Relaxed surfaces of Mg3Ni4P4 (Immm)

Miller indices refer to the conventional cell with roughly a = 3.8 Å, b = 6.4 Å, c = 12.3 Å. A slab's termination, or an adsorbate's site, needn't be the most stable one. Unless it was free, the lattice is the bulk crystal's, which may come from another functional.

A (121) slab (15 Mg, 20 Ni and 20 P atoms), relaxed in r2SCAN:
55
Lattice="7.1252 0 0 -2.3549 8.5697 0 0 0 25.108" pbc="T T F"
P 4.947 1.345 7.37
P 1.487 2.467 7.353
Mg 1.048 4.988 7.503
Ni 2.121 7.8 7.466
Mg 0.139 0.107 7.89
Ni -0.59 2.806 7.912
Mg 3.777 3.584 7.867
P 3.501 6.196 7.851
Ni -1.491 5.819 8.188
P 0.094 7.326 8.289
Ni 2.932 0.991 8.368
Ni 5.154 1.756 9.633
P 5.796 4.078 9.601
P 2.42 5.114 9.836
Mg 1.081 2.752 10.019
Ni 0.266 5.781 10.032
Mg 2.093 7.738 9.98
Ni -0.587 8.313 10.338
P 6.746 0.433 10.516
Mg 4.65 6.319 10.523
P 3.295 1.434 10.727
Ni 3.892 3.721 10.807
Ni -0.91 4.52 11.856
P -0.348 6.78 12.038
Mg 5.41 1.915 12.283
P 3.343 7.818 12.351
Ni 1.188 8.475 12.407
Mg 1.98 5.483 12.554
Ni 2.772 2.491 12.701
Mg 0.905 0.481 12.825
P 0.617 3.149 12.757
P 4.308 4.186 13.07
Ni 4.87 6.447 13.252
Ni 0.068 7.245 14.301
P 3.02 0.963 14.381
P -0.431 1.964 14.592
Mg -0.69 4.647 14.585
Ni 4.548 2.653 14.77
Mg 1.867 3.229 15.128
Ni 3.694 5.185 15.076
Mg 2.879 8.214 15.089
P 1.54 5.852 15.272
Ni 1.161 0.641 15.475
P -1.836 6.888 15.507
Ni 3.383 1.406 16.74
P 3.866 3.64 16.819
Ni 5.451 5.147 16.92
Mg 6.176 2.29 17.218
Mg 0.183 7.382 17.241
Ni 4.55 8.16 17.196
P 0.459 4.77 17.257
Ni 1.839 3.166 17.642
Mg 2.912 5.978 17.605
P 1.368 1.051 17.738
P 2.473 8.499 17.755

A (001) slab (6 Mg, 8 Ni and 8 P atoms), relaxed in r2SCAN with the first 8 atoms held:
22
Lattice="3.7561 0 0 0 6.3057 0 0 0 25.0186" pbc="T T F"
P 0 0 10.547
Ni 1.878 1.255 11.132
Ni 1.878 5.051 11.132
Mg 0 3.153 11.751
Mg 0 0 13.267
P 1.878 1.949 13.267
P 1.878 4.356 13.267
Mg 0 3.153 14.784
P 0 1.165 7.147
P 0 5.141 7.147
Mg 1.878 3.153 7.222
Mg 1.878 0 8.552
Ni 0 1.886 9.32
Ni 0 4.42 9.32
P 1.878 3.153 9.888
Ni 1.878 1.256 15.384
Ni 1.878 5.049 15.384
P 0 0 16.02
P 1.878 3.153 16.828
Ni 0 1.914 17.033
Ni 0 4.391 17.033
Mg 1.878 0 17.87

A (110) slab (24 Mg, 32 Ni and 32 P atoms), relaxed in r2SCAN:
88
Lattice="7.3396 0 0 0 12.2148 0 0 0 27.2279" pbc="T T F"
Mg 6.601 4.531 7.294
Mg 6.601 7.684 7.294
P 1.363 6.107 7.577
P 4.731 0 8.022
Ni 5.542 2.043 8.127
Ni 1.869 4.084 8.149
Ni 1.869 8.13 8.149
Ni 5.542 10.171 8.127
P 3.78 3.237 8.713
P 3.78 8.978 8.713
P 0.154 2.698 8.78
P 0.154 9.517 8.78
Mg 0.005 0 8.864
Mg 3.622 6.107 8.91
P 2.745 0 9.175
P 6.189 6.107 9.334
Ni 2.094 2.074 9.707
Ni 2.094 10.141 9.707
Ni 5.707 3.942 9.777
Ni 5.707 8.273 9.777
Mg 4.617 1.473 10.438
Mg 0.862 4.627 10.407
Mg 0.862 7.588 10.407
Mg 4.617 10.742 10.438
Ni 7.248 2.144 11.048
Ni 3.504 3.96 10.995
Ni 3.504 8.255 10.995
Ni 7.248 10.071 11.048
P 2.908 6.107 11.418
P 6.647 0 11.451
Mg 1.955 0 11.876
Mg 5.534 6.107 11.944
P 1.923 2.722 11.985
P 5.582 3.393 12.004
P 5.582 8.822 12.004
P 1.923 9.493 11.985
P 0.839 6.107 12.632
P 4.55 0 12.656
Ni 3.961 2.144 12.973
Ni 0.285 3.956 12.984
Ni 0.285 8.258 12.984
Ni 3.961 10.07 12.973
Mg 6.564 1.519 13.623
Mg 2.872 4.589 13.605
Mg 2.872 7.626 13.605
Mg 6.564 10.696 13.623
Ni 1.812 2.151 14.244
Ni 1.812 10.064 14.244
Ni 5.475 3.963 14.254
Ni 5.475 8.252 14.254
P 1.258 0 14.596
P 4.886 6.107 14.572
P 3.855 2.715 15.224
P 0.174 3.386 15.243
P 0.174 8.829 15.243
P 3.855 9.5 15.224
Mg 3.902 0 15.284
Mg 0.141 6.107 15.352
P 6.529 0 15.81
P 2.79 6.107 15.777
Ni 5.933 2.147 16.233
Ni 2.188 3.963 16.179
Ni 2.188 8.251 16.179
Ni 5.933 10.068 16.233
Mg 1.235 1.48 16.82
Mg 4.82 4.635 16.79
Mg 4.82 7.58 16.79
Mg 1.235 10.734 16.82
Ni 3.729 2.165 17.45
Ni 0.003 4.034 17.521
Ni 0.003 8.181 17.521
Ni 3.729 10.049 17.45
P 3.247 0 17.894
P 6.691 6.107 18.053
Mg 5.814 0 18.318
P 1.943 3.409 18.448
Mg 2.092 6.107 18.364
P 1.943 8.806 18.448
P 5.656 2.871 18.515
P 5.656 9.344 18.515
Ni 0.228 2.023 19.079
Ni 3.894 4.064 19.101
Ni 3.894 8.151 19.101
Ni 0.228 10.192 19.079
P 4.705 6.107 19.206
P 0.733 0 19.651
Mg 2.836 1.576 19.934
Mg 2.836 10.639 19.934

A (011) slab (6 Mg, 8 Ni and 8 P atoms), relaxed in r2SCAN:
22
Lattice="3.7561 0 0 1.8781 6.8732 0 0 0 24.1352" pbc="T T F"
Mg 3.756 0.085 7.062
P 1.878 1.828 7.248
Ni 1.878 4.035 7.529
P 3.756 5.186 7.985
Mg 3.756 2.658 8.96
Ni 1.878 0.317 9.093
Ni 1.878 5.411 9.486
P 3.756 0.475 10.515
P 1.878 3.783 11.002
Ni 1.878 1.547 11.347
Mg 3.756 5.664 11.394
Mg 3.756 3.013 12.741
Ni 3.756 0.257 12.789
P 1.878 4.895 13.133
P 1.878 1.329 13.62
Ni 1.878 3.267 14.649
Ni 3.756 1.488 15.042
Mg 3.756 6.02 15.176
P 3.756 3.492 16.151
Ni 1.878 4.643 16.607
P 1.878 6.85 16.887
Mg 1.878 1.72 17.073
